Relaxed structures: P63/mmc InSe(0001) on P4/nmm PbBrF(001)

6 cells of InSe(0001) on 5 of PbBrF(001), with [11-20] along [100]; the film is strained by +3.7% and −0.2% in the plane and −1.0% along its normal. The learned potential PET-MAD placed the film on the substrate, for up to three pairs of terminations. DFT then relaxed up to 6 Å on each side of the interface, with the rest of the substrate held and the rest of the film rigid, and the same atoms of each slab alone.

The interface (30 Br, 30 F, 36 In, 30 Pb and 36 Se atoms), relaxed in r2SCAN+rVV10:
162
Lattice="4.1742 0 0 0 20.8712 0 0 0 60.48" pbc="T T F"
Br 2.091 0.005 7.292
Br 2.091 4.18 7.292
Br 2.091 8.354 7.292
Br 2.091 12.528 7.292
Br 2.091 16.702 7.292
Pb 4.17 2.081 8.567
Pb 4.17 6.255 8.567
Pb 4.17 10.43 8.567
Pb 4.17 14.604 8.567
Pb 4.17 18.778 8.567
F 0.002 0.003 10.031
F 2.092 2.089 10.029
F 0.002 4.177 10.031
F 2.092 6.263 10.029
F 0.002 8.352 10.031
F 2.092 10.438 10.029
F 0.002 12.526 10.031
F 2.092 14.612 10.029
F 0.002 16.7 10.031
F 2.092 18.786 10.029
Pb 2.087 0.001 11.488
Pb 2.087 4.176 11.488
Pb 2.087 8.35 11.488
Pb 2.087 12.524 11.488
Pb 2.087 16.698 11.488
Br 0 2.087 12.7
Br 0 6.261 12.7
Br 0 10.436 12.7
Br 0 14.61 12.7
Br 0 18.784 12.7
Br 2.087 0 14.96
Br 2.087 4.174 14.96
Br 2.087 8.348 14.96
Br 2.087 12.523 14.96
Br 2.087 16.697 14.96
Pb 0 2.087 16.152
Pb 0 6.261 16.152
Pb 0 10.436 16.152
Pb 0 14.61 16.152
Pb 0 18.784 16.152
F 0 0 17.605
F 2.087 2.087 17.605
F 0 4.174 17.605
F 2.087 6.261 17.605
F 0 8.348 17.605
F 2.087 10.436 17.605
F 0 12.523 17.605
F 2.087 14.61 17.605
F 0 16.697 17.605
F 2.087 18.784 17.605
Pb 2.087 0 19.057
Pb 2.087 4.174 19.057
Pb 2.087 8.348 19.057
Pb 2.087 12.523 19.057
Pb 2.087 16.697 19.057
Br 0 2.087 20.249
Br 0 6.261 20.249
Br 0 10.436 20.249
Br 0 14.61 20.249
Br 0 18.784 20.249
Br 2.087 0 22.509
Br 2.087 4.174 22.509
Br 2.087 8.348 22.509
Br 2.087 12.523 22.509
Br 2.087 16.697 22.509
Pb 4.173 2.071 23.71
Pb 4.17 6.253 23.703
Pb 4.173 10.446 23.705
Pb 4.172 14.624 23.709
Pb 4.172 18.781 23.719
F 2.099 10.441 25.149
F 2.095 2.075 25.154
F 4.169 4.161 25.154
F 2.074 6.256 25.15
F 0.002 8.349 25.151
F 0.003 12.539 25.153
F 2.081 14.622 25.155
F 4.165 16.703 25.161
F 2.087 18.782 25.162
F 0.006 20.863 25.159
Pb 2.093 4.163 26.588
Pb 2.089 8.349 26.577
Pb 2.08 12.537 26.593
Pb 2.103 16.704 26.617
Pb 2.069 20.863 26.615
Br 0.032 2.053 27.844
Br 4.124 6.245 27.809
Br 0.049 10.455 27.806
Br 4.141 14.64 27.853
Br 4.17 18.781 27.87
Se 3.138 3.123 31.204
Se 1.109 6.583 31.229
Se 3.132 10.024 31.229
Se 1.101 13.485 31.192
Se 3.15 16.982 31.164
Se 1.096 20.497 31.167
In 3.177 0.754 32.403
In 1.059 4.231 32.439
In 1.052 11.151 32.442
In 3.182 14.632 32.405
In 1.068 18.131 32.386
In 3.188 7.686 32.458
In 3.165 0.736 35.204
In 1.073 4.214 35.221
In 3.166 7.69 35.229
In 1.073 11.168 35.221
In 3.165 14.647 35.204
In 1.074 18.128 35.197
Se 3.163 3.086 36.435
Se 1.076 6.565 36.435
Se 3.163 10.043 36.435
Se 1.076 13.522 36.435
Se 3.163 17.001 36.435
Se 1.076 20.479 36.435
Se 3.165 0.722 39.553
Se 1.078 4.201 39.553
Se 3.165 7.679 39.553
Se 1.078 11.158 39.553
Se 3.165 14.636 39.553
Se 1.078 18.115 39.553
In 3.165 3.073 40.784
In 1.078 6.551 40.784
In 3.165 10.03 40.784
In 1.078 13.509 40.784
In 3.165 16.987 40.784
In 1.078 20.466 40.784
In 3.165 3.082 43.581
In 1.078 6.561 43.581
In 3.165 10.039 43.581
In 1.078 13.518 43.581
In 3.165 16.996 43.581
In 1.078 20.475 43.581
Se 3.165 0.729 44.81
Se 1.078 4.208 44.81
Se 3.165 7.687 44.81
Se 1.078 11.165 44.81
Se 3.165 14.644 44.81
Se 1.078 18.122 44.81
Se 3.162 3.092 47.93
Se 1.075 6.571 47.93
Se 3.162 10.049 47.93
Se 1.075 13.528 47.93
Se 3.162 17.006 47.93
Se 1.075 20.485 47.93
In 3.162 0.741 49.158
In 1.075 4.22 49.158
In 3.162 7.698 49.158
In 1.075 11.177 49.158
In 3.162 14.655 49.158
In 1.075 18.134 49.158
In 3.173 0.74 51.957
In 1.086 4.219 51.957
In 3.173 7.697 51.957
In 1.086 11.176 51.957
In 3.173 14.654 51.957
In 1.086 18.133 51.957
Se 3.173 3.09 53.186
Se 1.086 6.568 53.186
Se 3.173 10.047 53.186
Se 1.086 13.525 53.186
Se 3.173 17.004 53.186
Se 1.086 20.482 53.186

The strained slab of P63/mmc InSe(0001) alone (36 In and 36 Se atoms), relaxed in r2SCAN+rVV10:
72
Lattice="4.1742 0 0 0 20.8712 0 0 0 35.84" pbc="T T F"
Se 3.17 3.085 6.918
Se 1.083 6.564 6.918
Se 3.17 10.042 6.918
Se 1.083 13.521 6.918
Se 3.17 16.999 6.918
Se 1.083 20.478 6.918
In 3.17 0.734 8.149
In 1.083 4.213 8.149
In 3.17 7.691 8.149
In 1.083 11.17 8.149
In 3.17 14.649 8.149
In 1.083 18.127 8.149
In 3.159 0.736 10.947
In 1.072 4.214 10.947
In 3.159 7.693 10.947
In 1.072 11.171 10.947
In 3.159 14.65 10.947
In 1.072 18.129 10.947
Se 3.16 3.088 12.171
Se 1.072 6.566 12.171
Se 3.16 10.045 12.171
Se 1.072 13.523 12.171
Se 3.16 17.002 12.171
Se 1.072 20.48 12.171
Se 3.162 0.724 15.289
Se 1.075 4.202 15.289
Se 3.162 7.681 15.289
Se 1.075 11.159 15.289
Se 3.162 14.638 15.289
Se 1.075 18.116 15.289
In 3.162 3.074 16.52
In 1.075 6.553 16.52
In 3.162 10.031 16.52
In 1.075 13.51 16.52
In 3.162 16.988 16.52
In 1.075 20.467 16.52
In 3.161 3.083 19.317
In 1.074 6.562 19.317
In 3.161 10.04 19.317
In 1.074 13.519 19.317
In 3.161 16.997 19.317
In 1.074 20.476 19.317
Se 3.162 0.731 20.546
Se 1.075 4.209 20.546
Se 3.162 7.688 20.546
Se 1.075 11.166 20.546
Se 3.162 14.645 20.546
Se 1.075 18.123 20.546
Se 3.158 3.093 23.666
Se 1.071 6.572 23.666
Se 3.158 10.05 23.666
Se 1.071 13.529 23.666
Se 3.158 17.008 23.666
Se 1.071 20.486 23.666
In 3.158 0.742 24.894
In 1.071 4.221 24.894
In 3.158 7.699 24.894
In 1.071 11.178 24.894
In 3.158 14.657 24.894
In 1.071 18.135 24.894
In 3.17 0.742 27.693
In 1.083 4.22 27.693
In 3.17 7.699 27.693
In 1.083 11.177 27.693
In 3.17 14.656 27.693
In 1.083 18.134 27.693
Se 3.17 3.091 28.922
Se 1.082 6.569 28.922
Se 3.17 10.048 28.922
Se 1.082 13.527 28.922
Se 3.17 17.005 28.922
Se 1.082 20.484 28.922
